Relaxed structures: Pnma ZrPtGe(101) on P-3m1 PdTe2(0001)

2 cells of ZrPtGe(101) on 6 of PdTe2(0001), with [010] along [11-20]; the film is strained by +3.5% and +2.0% in the plane and −2.2% along its normal. The learned potential PET-MAD placed the film on the substrate, for up to three pairs of terminations. DFT then relaxed up to 6 Å on each side of the interface, with the rest of the substrate held and the rest of the film rigid, and the same atoms of each slab alone.

The interface (24 Ge, 18 Pd, 24 Pt, 36 Te and 24 Zr atoms), relaxed in r2SCAN+rVV10:
126
Lattice="4.0557 0 0 0 21.074 0 0 0 43.2" pbc="T T F"
Te 2.026 1.171 7.399
Te 4.054 4.683 7.399
Te 2.026 8.195 7.399
Te 4.054 11.708 7.399
Te 2.026 15.22 7.399
Te 4.054 18.732 7.399
Pd 4.054 -0.001 8.767
Pd 2.026 3.511 8.767
Pd 4.054 7.024 8.767
Pd 2.026 10.536 8.767
Pd 4.054 14.048 8.767
Pd 2.026 17.561 8.767
Te 4.053 2.341 10.11
Te 2.025 5.853 10.11
Te 4.053 9.366 10.11
Te 2.025 12.878 10.11
Te 4.053 16.39 10.11
Te 2.025 19.903 10.11
Te 2.028 1.171 12.572
Te 0 4.683 12.572
Te 2.028 8.195 12.572
Te 0 11.708 12.572
Te 2.028 15.22 12.572
Te 0 18.732 12.572
Pd 0 0 13.94
Pd 2.028 3.512 13.94
Pd 0 7.025 13.94
Pd 2.028 10.537 13.94
Pd 0 14.049 13.94
Pd 2.028 17.562 13.94
Te 0 2.342 15.307
Te 2.028 5.854 15.307
Te 0 9.366 15.307
Te 2.028 12.878 15.307
Te 0 16.391 15.307
Te 2.028 19.903 15.307
Te 0.006 4.645 17.514
Te 2.036 1.079 17.598
Te 2.001 15.06 17.655
Te 2.033 8.257 17.756
Te 4.029 11.596 17.781
Te 4.039 18.734 17.829
Pd 2.034 3.517 18.893
Pd 4.055 0.035 19.011
Pd 0.005 7.018 18.978
Pd 2.01 17.413 19.043
Pd 4.037 13.962 19.086
Pd 2.012 10.504 19.211
Te 0.006 2.409 20.267
Te 2.035 5.903 20.291
Te 4.039 16.266 20.366
Te 2.062 12.753 20.741
Te 0.064 9.243 21.114
Te 0.074 19.785 21.292
Zr 0.048 13.979 22.56
Ge 2.082 5.257 22.947
Zr 0.053 3.282 23.026
Zr 2.085 8.252 23.014
Ge 2.079 15.831 22.981
Zr 2.096 18.864 23.102
Ge 2.086 1.427 23.51
Pt 0.056 10.522 23.555
Ge 2.083 11.946 23.68
Pt 0.06 21.064 23.662
Pt 0.054 6.229 23.956
Pt 0.054 16.79 23.959
Pt 2.078 14.14 24.934
Pt 2.086 3.566 25.098
Ge 0.057 8.43 25.105
Ge 0.062 18.947 25.161
Pt 2.085 9.907 25.523
Pt 2.09 20.431 25.562
Zr 0.058 1.639 25.898
Zr 0.056 12.182 25.865
Zr 2.084 6.717 26.105
Zr 2.086 17.212 26.122
Ge 0.058 4.618 26.172
Ge 0.053 15.079 26.172
Ge 2.085 0.773 27.63
Ge 2.085 11.31 27.63
Zr 0.058 9.141 27.747
Zr 0.058 19.678 27.747
Zr 2.083 3.633 27.962
Zr 2.083 14.17 27.962
Pt 0.055 5.91 28.367
Pt 0.055 16.448 28.367
Ge 2.083 7.458 28.775
Ge 2.083 17.995 28.775
Pt 0.055 1.471 29.003
Pt 0.055 12.008 29.003
Pt 2.085 9.829 29.797
Pt 2.085 20.366 29.797
Ge 0.056 3.848 30.019
Ge 0.056 14.385 30.019
Pt 2.083 5.404 30.431
Pt 2.083 15.941 30.431
Zr 0.057 7.672 30.837
Zr 0.057 18.209 30.837
Zr 2.083 2.16 31.047
Zr 2.083 12.697 31.047
Ge 0.057 10.533 31.169
Ge 0.057 21.07 31.169
Ge 2.086 6.674 32.676
Ge 2.086 17.211 32.676
Zr 0.058 4.604 32.754
Zr 0.058 15.141 32.754
Zr 2.082 9.65 32.896
Zr 2.082 20.187 32.896
Pt 0.061 1.347 33.261
Pt 0.061 11.884 33.261
Ge 2.086 2.851 33.633
Ge 2.086 13.388 33.633
Pt 0.057 7.722 33.764
Pt 0.057 18.259 33.764
Pt 2.08 4.888 35.053
Pt 2.08 15.425 35.053
Pt 2.085 0.812 35.194
Pt 2.085 11.349 35.194
Ge 0.057 9.939 35.446
Ge 0.057 20.476 35.446
Zr 0.058 2.892 35.606
Zr 0.058 13.429 35.606
Zr 2.077 7.967 35.685
Zr 2.077 18.504 35.685
Ge 0.052 6.04 35.869
Ge 0.052 16.577 35.869

The strained slab of Pnma ZrPtGe(101) alone (24 Ge, 24 Pt and 24 Zr atoms), relaxed in r2SCAN+rVV10:
72
Lattice="4.0557 0 0 0 21.074 0 0 0 26.88" pbc="T T F"
Ge 2.082 5.192 6.962
Ge 2.082 15.729 6.963
Zr 0.054 3.25 7.153
Zr 2.082 8.395 7.213
Zr 0.054 13.787 7.153
Zr 2.082 18.932 7.213
Ge 2.082 1.305 7.423
Ge 2.082 11.842 7.423
Pt 0.054 6.332 7.74
Pt 0.054 10.425 7.659
Pt 0.054 16.869 7.74
Pt 0.054 20.962 7.659
Pt 2.082 3.563 9.054
Pt 2.082 14.1 9.054
Ge 0.054 8.347 9.165
Ge 0.054 18.884 9.165
Pt 2.083 9.817 9.619
Pt 2.083 20.354 9.62
Zr 0.055 1.572 9.954
Zr 0.055 12.109 9.953
Zr 2.082 6.585 10.068
Zr 2.082 17.122 10.068
Ge 0.054 4.473 10.241
Ge 0.054 15.01 10.241
Ge 2.083 0.673 11.671
Ge 2.083 11.21 11.671
Zr 0.056 9.041 11.788
Zr 0.056 19.578 11.788
Zr 2.081 3.533 12.004
Zr 2.081 14.069 12.004
Pt 0.053 5.81 12.408
Pt 0.053 16.347 12.408
Ge 2.08 7.357 12.817
Ge 2.08 17.894 12.817
Pt 0.053 1.37 13.044
Pt 0.053 11.907 13.044
Pt 2.082 9.728 13.839
Pt 2.082 20.265 13.839
Ge 0.054 3.748 14.061
Ge 0.054 14.285 14.061
Pt 2.081 5.304 14.472
Pt 2.081 15.841 14.472
Zr 0.055 7.572 14.878
Zr 0.055 18.108 14.878
Zr 2.08 2.06 15.089
Zr 2.08 12.597 15.089
Ge 0.054 10.433 15.21
Ge 0.054 20.97 15.21
Ge 2.083 6.573 16.717
Ge 2.083 17.11 16.717
Zr 0.055 4.503 16.795
Zr 0.055 15.04 16.795
Zr 2.08 9.55 16.938
Zr 2.08 20.087 16.938
Pt 0.058 1.247 17.302
Pt 0.058 11.784 17.302
Ge 2.084 2.751 17.674
Ge 2.084 13.287 17.674
Pt 0.055 7.622 17.805
Pt 0.055 18.159 17.805
Pt 2.077 4.787 19.095
Pt 2.077 15.324 19.095
Pt 2.082 0.712 19.235
Pt 2.082 11.249 19.235
Ge 0.054 9.838 19.487
Ge 0.054 20.375 19.487
Zr 0.056 2.792 19.648
Zr 0.056 13.329 19.648
Zr 2.075 7.866 19.726
Zr 2.075 18.403 19.726
Ge 0.05 5.94 19.91
Ge 0.05 16.477 19.91

The interface (24 Ge, 18 Pd, 24 Pt, 36 Te and 24 Zr atoms), relaxed in r2SCAN+rVV10:
126
Lattice="4.0557 0 0 0 21.074 0 0 0 43.2" pbc="T T F"
Te 2.026 1.171 7.27
Te 4.054 4.683 7.27
Te 2.026 8.195 7.27
Te 4.054 11.708 7.27
Te 2.026 15.22 7.27
Te 4.054 18.732 7.27
Pd 4.054 -0.001 8.638
Pd 2.026 3.511 8.638
Pd 4.054 7.024 8.638
Pd 2.026 10.536 8.638
Pd 4.054 14.048 8.638
Pd 2.026 17.561 8.638
Te 4.053 2.341 9.981
Te 2.025 5.853 9.981
Te 4.053 9.366 9.981
Te 2.025 12.878 9.981
Te 4.053 16.39 9.981
Te 2.025 19.903 9.981
Te 2.028 1.171 12.443
Te 0 4.683 12.443
Te 2.028 8.195 12.443
Te 0 11.708 12.443
Te 2.028 15.22 12.443
Te 0 18.732 12.443
Pd 0 0 13.811
Pd 2.028 3.512 13.811
Pd 0 7.025 13.811
Pd 2.028 10.537 13.811
Pd 0 14.049 13.811
Pd 2.028 17.562 13.811
Te 0 2.342 15.178
Te 2.028 5.854 15.178
Te 0 9.366 15.178
Te 2.028 12.878 15.178
Te 0 16.391 15.178
Te 2.028 19.903 15.178
Te 0.153 18.568 17.411
Te 1.933 1.274 17.457
Te 1.993 8.093 17.513
Te 4.026 4.601 17.604
Te 0.161 11.623 17.567
Te 2.323 15.123 17.963
Pd 3.968 0.082 18.693
Pd 0.048 6.942 18.896
Pd 2.143 10.457 18.929
Pd 2.117 17.587 18.897
Pd 1.946 3.452 19.037
Pd 0.319 13.865 19.207
Te 1.917 20.04 19.925
Te 4.051 9.186 20.336
Te 3.908 2.352 20.547
Te 2.324 5.755 20.546
Te 2.426 12.787 20.596
Te 3.354 17.055 21.228
Pt 3.293 14.68 22.446
Pt 3.42 4.28 22.466
Ge 1.259 10.198 22.543
Ge 1.393 20.619 22.456
Pt 3.255 8.758 23.024
Pt 3.438 19.265 23.097
Zr 1.254 6.327 23.192
Zr 1.331 16.842 23.312
Zr 3.423 1.329 23.404
Zr 3.262 11.891 23.455
Ge 1.376 3.39 23.607
Ge 1.254 13.987 23.637
Ge 3.319 7.252 24.987
Ge 3.326 17.779 25.081
Zr 1.292 9.36 25.163
Zr 1.319 19.909 25.161
Zr 3.351 4.403 25.343
Zr 3.308 14.923 25.382
Pt 1.31 2.089 25.752
Pt 1.295 12.643 25.756
Ge 3.339 0.581 26.107
Ge 3.321 11.099 26.123
Pt 1.302 6.495 26.32
Pt 1.294 17.034 26.376
Pt 3.328 8.762 27.225
Pt 3.341 19.335 27.238
Ge 1.307 4.167 27.416
Ge 1.296 14.699 27.435
Pt 3.33 2.604 27.814
Pt 3.33 13.141 27.814
Zr 1.304 0.336 28.22
Zr 1.304 10.873 28.22
Zr 3.33 5.848 28.43
Zr 3.33 16.385 28.43
Ge 1.304 8.012 28.552
Ge 1.304 18.549 28.552
Ge 3.332 1.23 29.942
Ge 3.332 11.767 29.942
Zr 1.305 3.399 30.058
Zr 1.305 13.936 30.058
Zr 3.331 8.908 30.274
Zr 3.331 19.445 30.274
Pt 1.302 6.63 30.679
Pt 1.302 17.167 30.679
Ge 3.33 5.083 31.087
Ge 3.33 15.62 31.087
Pt 1.305 0.336 31.175
Pt 1.305 10.873 31.175
Pt 3.337 2.971 32.324
Pt 3.337 13.508 32.324
Ge 1.306 8.588 32.36
Ge 1.306 19.125 32.36
Pt 3.335 7.057 32.834
Pt 3.335 17.594 32.834
Ge 1.308 1.875 33.172
Zr 1.302 4.988 33.182
Zr 3.333 10.336 33.208
Ge 1.308 12.412 33.172
Zr 1.302 15.525 33.182
Zr 3.333 20.873 33.208
Zr 1.301 8.088 35.102
Zr 1.301 18.625 35.102
Zr 3.337 2.641 35.182
Zr 3.337 13.178 35.182
Pt 1.305 0.65 35.338
Ge 3.333 6.063 35.288
Pt 1.305 11.187 35.338
Ge 3.333 16.6 35.288
Pt 1.305 4.601 35.691
Pt 1.305 15.138 35.691
Ge 3.332 9.871 35.972
Ge 3.332 20.408 35.972

The strained slab of Pnma ZrPtGe(101) alone (24 Ge, 24 Pt and 24 Zr atoms), relaxed in r2SCAN+rVV10:
72
Lattice="4.0557 0 0 0 21.074 0 0 0 26.88" pbc="T T F"
Ge 1.325 9.86 6.663
Ge 1.325 20.397 6.663
Pt 3.353 4.601 7.021
Pt 3.353 15.138 7.021
Ge 1.325 3.07 7.38
Pt 3.354 8.614 7.437
Ge 1.325 13.607 7.38
Pt 3.353 19.151 7.437
Zr 1.325 6.518 7.498
Zr 1.325 17.055 7.497
Zr 3.353 1.092 7.576
Zr 3.353 11.629 7.576
Zr 1.326 9.412 9.434
Zr 1.326 19.949 9.433
Zr 3.353 4.195 9.498
Zr 3.353 14.732 9.498
Ge 3.353 7.342 9.558
Ge 3.353 17.879 9.558
Pt 1.325 2.129 9.833
Pt 1.325 12.666 9.833
Ge 3.353 0.641 10.306
Pt 1.325 6.161 10.27
Ge 3.354 11.178 10.306
Pt 1.325 16.698 10.27
Pt 3.354 8.928 11.513
Pt 3.354 19.465 11.513
Ge 1.325 4.12 11.641
Ge 1.325 14.657 11.641
Pt 3.353 2.632 12.001
Pt 3.353 13.169 12.001
Zr 1.327 0.364 12.407
Zr 1.327 10.901 12.407
Zr 3.352 5.876 12.617
Zr 3.352 16.413 12.617
Ge 1.326 8.04 12.739
Ge 1.326 18.577 12.739
Ge 3.354 1.258 14.129
Ge 3.354 11.795 14.129
Zr 1.327 3.427 14.245
Zr 1.327 13.964 14.245
Zr 3.353 8.935 14.461
Zr 3.353 19.473 14.461
Pt 1.324 6.658 14.866
Pt 1.324 17.195 14.866
Ge 3.352 5.111 15.274
Ge 3.352 15.648 15.274
Pt 1.327 0.364 15.362
Pt 1.327 10.901 15.362
Pt 3.359 2.999 16.511
Ge 1.328 8.616 16.547
Pt 3.359 13.537 16.511
Ge 1.328 19.153 16.547
Pt 3.357 7.085 17.022
Pt 3.357 17.622 17.022
Ge 1.33 1.903 17.36
Zr 1.324 5.016 17.37
Zr 3.355 10.364 17.395
Ge 1.33 12.44 17.36
Zr 1.324 15.553 17.37
Zr 3.355 20.901 17.395
Zr 1.323 8.116 19.289
Zr 1.323 18.653 19.289
Zr 3.36 2.669 19.369
Zr 3.36 13.206 19.369
Pt 1.327 0.678 19.525
Ge 3.355 6.091 19.475
Pt 1.327 11.215 19.525
Ge 3.355 16.628 19.475
Pt 1.327 4.63 19.878
Pt 1.327 15.166 19.878
Ge 3.354 9.899 20.159
Ge 3.354 20.436 20.159

The interface (24 Ge, 18 Pd, 24 Pt, 36 Te and 24 Zr atoms), relaxed in r2SCAN+rVV10:
126
Lattice="4.0557 0 0 0 21.074 0 0 0 43.2" pbc="T T F"
Te 2.026 1.171 7.077
Te 4.054 4.683 7.077
Te 2.026 8.195 7.077
Te 4.054 11.708 7.077
Te 2.026 15.22 7.077
Te 4.054 18.732 7.077
Pd 4.054 -0.001 8.446
Pd 2.026 3.511 8.446
Pd 4.054 7.024 8.446
Pd 2.026 10.536 8.446
Pd 4.054 14.048 8.446
Pd 2.026 17.561 8.446
Te 4.053 2.341 9.789
Te 2.025 5.853 9.789
Te 4.053 9.366 9.789
Te 2.025 12.878 9.789
Te 4.053 16.39 9.789
Te 2.025 19.903 9.789
Te 2.028 1.171 12.251
Te 0 4.683 12.251
Te 2.028 8.195 12.251
Te 0 11.708 12.251
Te 2.028 15.22 12.251
Te 0 18.732 12.251
Pd 0 0 13.619
Pd 2.028 3.512 13.619
Pd 0 7.025 13.619
Pd 2.028 10.537 13.619
Pd 0 14.049 13.619
Pd 2.028 17.562 13.619
Te 0 2.342 14.986
Te 2.028 5.854 14.986
Te 0 9.366 14.986
Te 2.028 12.878 14.986
Te 0 16.391 14.986
Te 2.028 19.903 14.986
Te 2.029 1.11 17.194
Te 2.029 15.181 17.294
Te 0.001 18.678 17.284
Te 2.028 8.211 17.376
Te 0.001 11.669 17.443
Te 0.001 4.846 17.452
Pd 0.002 21.012 18.596
Pd 2.029 3.6 18.686
Pd 0.002 14.025 18.692
Pd 2.029 17.551 18.684
Pd 0.001 7.175 18.797
Pd 2.029 10.534 18.836
Te 0.002 2.275 19.845
Te 0.002 16.399 20.055
Te 2.029 19.978 20.143
Te 2.03 12.901 20.257
Te 2.03 5.914 20.498
Te 0.001 9.507 20.514
Ge 2.029 14.821 22.043
Ge 2.03 3.849 22.126
Zr 2.03 10.768 22.398
Pt 0.003 2.478 22.471
Pt 0.002 13.239 22.575
Zr 2.03 0.321 22.656
Zr 0.002 5.702 22.954
Ge 2.03 7.807 22.997
Zr 0.002 16.449 23.013
Ge 2.03 18.427 23.009
Ge 0.002 11.481 24.295
Ge 0.001 1.006 24.448
Zr 2.03 13.718 24.602
Zr 2.03 3.21 24.694
Zr 0.002 8.679 24.694
Zr 0.002 19.263 24.75
Pt 2.031 6.477 25.209
Pt 2.03 17.037 25.262
Ge 0.003 4.951 25.602
Ge 0.002 15.462 25.606
Pt 2.029 10.952 25.73
Pt 2.029 0.41 25.814
Pt 0.002 2.551 26.645
Pt 0.002 13.037 26.597
Ge 2.029 8.578 26.793
Ge 2.029 19.104 26.835
Pt 0.003 7.036 27.267
Pt 0.002 17.563 27.29
Zr 2.031 4.719 27.652
Zr 2.031 15.256 27.652
Zr 0 10.231 27.862
Zr 0 20.768 27.862
Ge 2.03 1.858 27.984
Ge 2.03 12.395 27.984
Ge 0.003 5.613 29.374
Ge 0.003 16.15 29.374
Zr 2.031 7.782 29.49
Zr 2.031 18.319 29.49
Zr 0.001 2.754 29.706
Zr 0.001 13.291 29.706
Pt 2.028 0.476 30.111
Pt 2.028 11.013 30.111
Ge 0 9.466 30.519
Ge 0 20.003 30.519
Pt 2.028 4.916 30.746
Pt 2.028 15.453 30.746
Pt 0.009 7.261 31.644
Pt 0.009 17.798 31.644
Ge 2.031 2.492 31.762
Ge 2.031 13.029 31.762
Pt 0.005 0.934 32.298
Pt 0.005 11.471 32.298
Zr 2.028 9.321 32.602
Zr 2.028 19.858 32.602
Zr 0.001 4.219 32.675
Zr 0.001 14.756 32.675
Ge 2.034 6.361 32.773
Ge 2.034 16.898 32.773
Zr 2.029 1.968 34.52
Ge 4.053 10.197 34.548
Zr 2.029 12.505 34.52
Ge 4.053 20.734 34.548
Zr 0.004 7.04 34.655
Zr 0.004 17.577 34.655
Pt 2.03 4.983 34.834
Pt 2.03 15.52 34.834
Pt 2.025 8.913 35.2
Pt 2.025 19.451 35.2
Ge 0 3.849 35.571
Ge 0 14.386 35.571
Pt 0.002 1.463 36.185
Pt 0.002 12 36.185

The strained slab of Pnma ZrPtGe(101) alone (24 Ge, 24 Pt and 24 Zr atoms), relaxed in r2SCAN+rVV10:
72
Lattice="4.0557 0 0 0 21.074 0 0 0 28" pbc="T T F"
Ge 2.031 3.923 6.794
Ge 2.031 14.459 6.795
Pt 0.003 2.565 7.512
Pt 0.003 13.102 7.512
Zr 2.031 0.504 7.655
Zr 2.031 11.043 7.655
Zr 0.003 5.685 7.794
Zr 0.004 16.222 7.795
Ge 2.031 7.826 7.852
Ge 2.031 18.363 7.851
Ge 0.003 0.988 9.402
Ge 0.003 11.525 9.403
Zr 2.031 3.246 9.499
Zr 2.031 13.783 9.5
Zr 0.003 8.684 9.592
Zr 0.003 19.221 9.592
Pt 2.031 6.495 10.087
Pt 2.031 17.033 10.087
Ge 0.003 4.984 10.473
Ge 0.003 15.521 10.473
Pt 2.03 0.431 10.741
Pt 2.03 10.967 10.741
Pt 0.004 2.614 11.534
Pt 0.004 13.152 11.534
Ge 2.031 8.582 11.719
Ge 2.031 19.119 11.719
Pt 0.004 7.042 12.155
Pt 0.003 17.579 12.155
Zr 2.032 4.747 12.562
Zr 2.032 15.284 12.562
Zr 0.002 10.259 12.772
Zr 0.002 20.796 12.772
Ge 2.031 1.886 12.894
Ge 2.031 12.423 12.894
Ge 0.004 5.641 14.284
Ge 0.004 16.178 14.284
Zr 2.033 7.81 14.4
Zr 2.033 18.347 14.4
Zr 0.003 2.782 14.616
Zr 0.003 13.319 14.616
Pt 2.03 0.504 15.021
Pt 2.03 11.041 15.021
Ge 0.002 9.494 15.429
Ge 0.002 20.031 15.429
Pt 2.03 4.944 15.656
Pt 2.03 15.481 15.656
Pt 0.01 7.289 16.553
Pt 0.01 17.826 16.553
Ge 2.032 2.52 16.672
Ge 2.032 13.057 16.672
Pt 0.007 0.962 17.208
Pt 0.007 11.499 17.208
Zr 2.029 9.349 17.512
Zr 2.029 19.886 17.512
Zr 0.003 4.247 17.585
Zr 0.003 14.784 17.585
Ge 2.035 6.389 17.683
Ge 2.035 16.926 17.683
Zr 2.03 1.996 19.43
Zr 2.03 12.533 19.43
Ge 4.055 10.225 19.458
Ge 4.055 20.762 19.458
Zr 0.005 7.068 19.565
Zr 0.005 17.605 19.565
Pt 2.031 5.011 19.744
Pt 2.031 15.548 19.744
Pt 2.026 8.941 20.11
Pt 2.026 19.479 20.11
Ge 0.001 3.877 20.481
Ge 0.001 14.414 20.481
Pt 0.003 1.491 21.095
Pt 0.003 12.028 21.095
